Relaxed crystal structures

TaBeB (P-62m), relaxed in PBE:
{"group": "P-62m", "cell": {"a": 5.775, "c": 3.223}, "sites": [["Ta", "3f", 0.3927, 0, 0], ["Be", "3g", 0.7564, 0, 0.5], ["B", "1a", 0, 0, 0], ["B", "2d", "1/3", "2/3", 0.5]]}

Ta3Fe3B2C (P-62m), relaxed in PBE:
{"group": "P-62m", "cell": {"a": 5.904, "c": 3.218}, "sites": [["Ta", "3f", 0.4085, 0, 0], ["Fe", "3g", 0.7647, 0, 0.5], ["C", "1a", 0, 0, 0], ["B", "2d", "1/3", "2/3", 0.5]]}

VCoB (P-62m), relaxed in PBE:
{"group": "P-62m", "cell": {"a": 5.677, "c": 3.07}, "sites": [["V", "3f", 0.4134, 0, 0], ["Co", "3g", 0.7514, 0, 0.5], ["B", "1a", 0, 0, 0], ["B", "2d", "1/3", "2/3", 0.5]]}

WFeB (P-62m), relaxed in PBE:
{"group": "P-62m", "cell": {"a": 5.923, "c": 3.108}, "sites": [["W", "3f", 0.4094, 0, 0], ["Fe", "3g", 0.7526, 0, 0.5], ["B", "1a", 0, 0, 0], ["B", "2d", "1/3", "2/3", 0.5]]}

WFeB (P-62m), no spin, relaxed in PBE:
{"group": "P-62m", "cell": {"a": 5.773, "c": 3.233}, "sites": [["W", "3f", 0.4138, 0, 0], ["Fe", "3g", 0.7601, 0, 0.5], ["B", "1a", 0, 0, 0], ["B", "2d", "1/3", "2/3", 0.5]]}
